Relaxed structures: P63/mmc GaS(0001) on P63/mmc MoSe2(0001)

7 cells of GaS(0001) on 9 of MoSe2(0001), with [41-50] along [11-20]; the film is strained by +4.9% and +4.9% in the plane and −2.8% along its normal. The learned potential PET-MAD placed the film on the substrate, for up to three pairs of terminations. DFT then relaxed up to 6 Å on each side of the interface, with the rest of the substrate held and the rest of the film rigid, and the same atoms of each slab alone.

The interface (42 Ga, 36 Mo, 42 S and 72 Se atoms), relaxed in r2SCAN+rVV10:
192
Lattice="9.9299 0 0 -4.9649 8.5995 0 0 0 60.48" pbc="T T F"
Se 1.66 0.955 7.264
Se 4.97 0.955 7.264
Se 8.28 0.955 7.264
Se 0.005 3.822 7.264
Se 3.315 3.822 7.264
Se 6.625 3.822 7.264
Se -1.65 6.688 7.264
Se 1.66 6.688 7.264
Se 4.97 6.688 7.264
Mo 0.003 1.91 8.919
Mo 3.313 1.91 8.919
Mo 6.623 1.91 8.919
Mo -1.652 4.777 8.919
Mo 1.658 4.777 8.919
Mo 4.968 4.777 8.919
Mo -3.307 7.643 8.919
Mo 0.003 7.643 8.919
Mo 3.313 7.643 8.919
Se 1.657 0.954 10.568
Se 4.967 0.954 10.568
Se 8.277 0.954 10.568
Se 0.002 3.82 10.568
Se 3.312 3.82 10.568
Se 6.622 3.82 10.568
Se -1.653 6.687 10.568
Se 1.657 6.687 10.568
Se 4.967 6.687 10.568
Se 0 1.911 13.852
Se 3.31 1.911 13.852
Se 6.62 1.911 13.852
Se -1.655 4.777 13.852
Se 1.655 4.777 13.852
Se 4.965 4.777 13.852
Se -3.31 7.644 13.852
Se 0 7.644 13.852
Se 3.31 7.644 13.852
Mo 1.655 0.956 15.512
Mo 4.965 0.956 15.512
Mo 8.275 0.956 15.512
Mo 0 3.822 15.512
Mo 3.31 3.822 15.512
Mo 6.62 3.822 15.512
Mo -1.655 6.689 15.512
Mo 1.655 6.689 15.512
Mo 4.965 6.689 15.512
Se 0 1.911 17.171
Se 3.31 1.911 17.171
Se 6.62 1.911 17.171
Se -1.655 4.777 17.171
Se 1.655 4.777 17.171
Se 4.965 4.777 17.171
Se -3.31 7.644 17.171
Se 0 7.644 17.171
Se 3.31 7.644 17.171
Se 1.655 0.956 20.415
Se 4.965 0.956 20.415
Se 8.275 0.956 20.415
Se 0 3.822 20.415
Se 3.31 3.822 20.415
Se 6.62 3.822 20.415
Se -1.655 6.689 20.415
Se 1.655 6.689 20.415
Se 4.965 6.689 20.415
Mo 0 1.911 22.075
Mo 3.31 1.911 22.075
Mo 6.62 1.911 22.075
Mo -1.655 4.777 22.075
Mo 1.655 4.777 22.075
Mo 4.965 4.777 22.075
Mo -3.31 7.644 22.075
Mo 0 7.644 22.075
Mo 3.31 7.644 22.075
Se 1.655 0.956 23.734
Se 4.965 0.956 23.734
Se 8.275 0.956 23.734
Se 0 3.822 23.734
Se 3.31 3.822 23.734
Se 6.62 3.822 23.734
Se -1.655 6.689 23.734
Se 1.655 6.689 23.734
Se 4.965 6.689 23.734
Se 0.008 1.908 26.975
Se 3.312 1.915 26.984
Se 6.62 1.919 26.975
Se -1.648 4.782 26.983
Se 1.658 4.777 26.984
Se 4.964 4.781 26.984
Se -3.309 7.64 26.985
Se -0.003 7.648 26.984
Se 3.305 7.64 26.977
Mo 1.66 0.951 28.639
Mo 4.969 0.962 28.638
Mo 8.275 0.956 28.625
Mo 0.005 3.817 28.637
Mo 3.313 3.824 28.645
Mo 6.626 3.83 28.637
Mo -1.653 6.69 28.645
Mo 1.649 6.689 28.639
Mo 4.96 6.691 28.64
Se 0.002 1.899 30.282
Se 3.314 1.913 30.3
Se 6.63 1.921 30.281
Se -1.643 4.775 30.296
Se 1.655 4.776 30.3
Se 4.968 4.782 30.3
Se -3.316 7.64 30.3
Se 3.298 7.65 30.285
Se -0.001 7.655 30.298
S 2.721 0.165 33.723
S 3.428 3.846 33.723
S 6.966 5.074 33.728
S 0.596 6.298 33.726
S 4.148 7.53 33.747
S 6.261 1.379 33.755
S -0.122 2.628 33.751
Ga 0.598 0.573 34.726
Ga 4.13 1.8 34.724
Ga 7.677 3.031 34.728
Ga 1.306 4.26 34.724
Ga 4.846 5.478 34.725
Ga -1.537 6.713 34.713
Ga 2.012 7.931 34.727
Ga 0.593 0.57 37.166
Ga 4.135 1.799 37.166
Ga 7.683 3.027 37.167
Ga 1.303 4.256 37.165
Ga 4.846 5.481 37.167
Ga -1.537 6.712 37.16
Ga 2.011 7.938 37.168
S 2.719 0.16 38.153
S 6.266 1.388 38.153
S -0.118 2.617 38.153
S 3.429 3.845 38.153
S 6.975 5.074 38.153
S 0.592 6.302 38.153
S 4.138 7.531 38.153
S 0.592 0.569 41.233
S 4.138 1.798 41.233
S 7.684 3.026 41.233
S 1.301 4.255 41.233
S 4.847 5.483 41.233
S -1.536 6.712 41.233
S 2.01 7.94 41.233
Ga 2.719 0.159 42.235
Ga 6.266 1.387 42.235
Ga -0.118 2.616 42.235
Ga 3.428 3.844 42.235
Ga 6.975 5.073 42.235
Ga 0.591 6.301 42.235
Ga 4.138 7.53 42.235
Ga 2.719 0.158 44.674
Ga 6.266 1.386 44.674
Ga -0.118 2.615 44.674
Ga 3.429 3.843 44.674
Ga 6.975 5.072 44.674
Ga 0.591 6.3 44.674
Ga 4.138 7.529 44.674
S 0.592 0.568 45.669
S 4.139 1.796 45.669
S 7.685 3.025 45.669
S 1.301 4.253 45.669
S 4.848 5.482 45.669
S -1.536 6.71 45.669
S 2.011 7.939 45.669
S 2.718 0.16 48.754
S 6.265 1.389 48.754
S -0.119 2.617 48.754
S 3.428 3.846 48.754
S 6.974 5.074 48.754
S 0.591 6.303 48.754
S 4.137 7.531 48.754
Ga 0.592 0.571 49.754
Ga 4.138 1.8 49.754
Ga 7.685 3.028 49.754
Ga 1.301 4.257 49.754
Ga 4.848 5.485 49.754
Ga -1.536 6.714 49.754
Ga 2.01 7.942 49.754
Ga 0.591 0.57 52.205
Ga 4.138 1.798 52.205
Ga 7.684 3.027 52.205
Ga 1.301 4.255 52.205
Ga 4.847 5.484 52.205
Ga -1.537 6.713 52.205
Ga 2.01 7.941 52.205
S 2.718 0.162 53.213
S 6.265 1.39 53.213
S -0.119 2.619 53.213
S 3.428 3.847 53.213
S 6.974 5.076 53.213
S 0.59 6.304 53.213
S 4.137 7.533 53.213

The strained slab of P63/mmc GaS(0001) alone (42 Ga and 42 S atoms), relaxed in r2SCAN+rVV10:
84
Lattice="9.9299 0 0 -4.9649 8.5995 0 0 0 33.6" pbc="T T F"
S 2.719 0.16 7.071
S 6.265 1.388 7.071
S -0.118 2.617 7.071
S 3.428 3.845 7.071
S 6.975 5.074 7.071
S 0.591 6.302 7.071
S 4.138 7.531 7.071
Ga 0.591 0.569 8.062
Ga 4.137 1.798 8.062
Ga 7.684 3.026 8.062
Ga 1.3 4.255 8.062
Ga 4.847 5.483 8.062
Ga -1.537 6.712 8.062
Ga 2.009 7.94 8.062
Ga 0.592 0.57 10.507
Ga 4.139 1.798 10.507
Ga 7.685 3.027 10.507
Ga 1.302 4.255 10.507
Ga 4.848 5.484 10.507
Ga -1.535 6.712 10.507
Ga 2.011 7.941 10.507
S 2.721 0.161 11.498
S 6.267 1.389 11.498
S -0.117 2.618 11.498
S 3.43 3.846 11.498
S 6.976 5.075 11.498
S 0.593 6.303 11.498
S 4.139 7.532 11.498
S 0.593 0.57 14.579
S 4.139 1.799 14.579
S 7.686 3.027 14.579
S 1.302 4.256 14.579
S 4.849 5.484 14.579
S -1.535 6.713 14.579
S 2.011 7.941 14.579
Ga 2.72 0.16 15.58
Ga 6.267 1.388 15.58
Ga -0.117 2.617 15.58
Ga 3.43 3.845 15.58
Ga 6.976 5.074 15.58
Ga 0.593 6.302 15.58
Ga 4.139 7.531 15.58
Ga 2.72 0.159 18.02
Ga 6.267 1.387 18.02
Ga -0.117 2.616 18.02
Ga 3.43 3.844 18.02
Ga 6.976 5.073 18.02
Ga 0.593 6.301 18.02
Ga 4.139 7.53 18.02
S 0.593 0.569 19.014
S 4.14 1.797 19.014
S 7.686 3.026 19.014
S 1.303 4.254 19.014
S 4.849 5.483 19.014
S -1.534 6.711 19.014
S 2.012 7.94 19.014
S 2.719 0.161 22.099
S 6.266 1.39 22.099
S -0.118 2.618 22.099
S 3.429 3.847 22.099
S 6.975 5.075 22.099
S 0.592 6.304 22.099
S 4.138 7.532 22.099
Ga 0.593 0.572 23.099
Ga 4.139 1.801 23.099
Ga 7.686 3.029 23.099
Ga 1.302 4.258 23.099
Ga 4.849 5.486 23.099
Ga -1.535 6.715 23.099
Ga 2.012 7.943 23.099
Ga 0.593 0.571 25.55
Ga 4.139 1.8 25.55
Ga 7.685 3.028 25.55
Ga 1.302 4.257 25.55
Ga 4.848 5.485 25.55
Ga -1.535 6.714 25.55
Ga 2.011 7.942 25.55
S 2.72 0.163 26.558
S 6.266 1.391 26.558
S -0.118 2.62 26.558
S 3.429 3.848 26.558
S 6.975 5.077 26.558
S 0.592 6.305 26.558
S 4.138 7.534 26.558
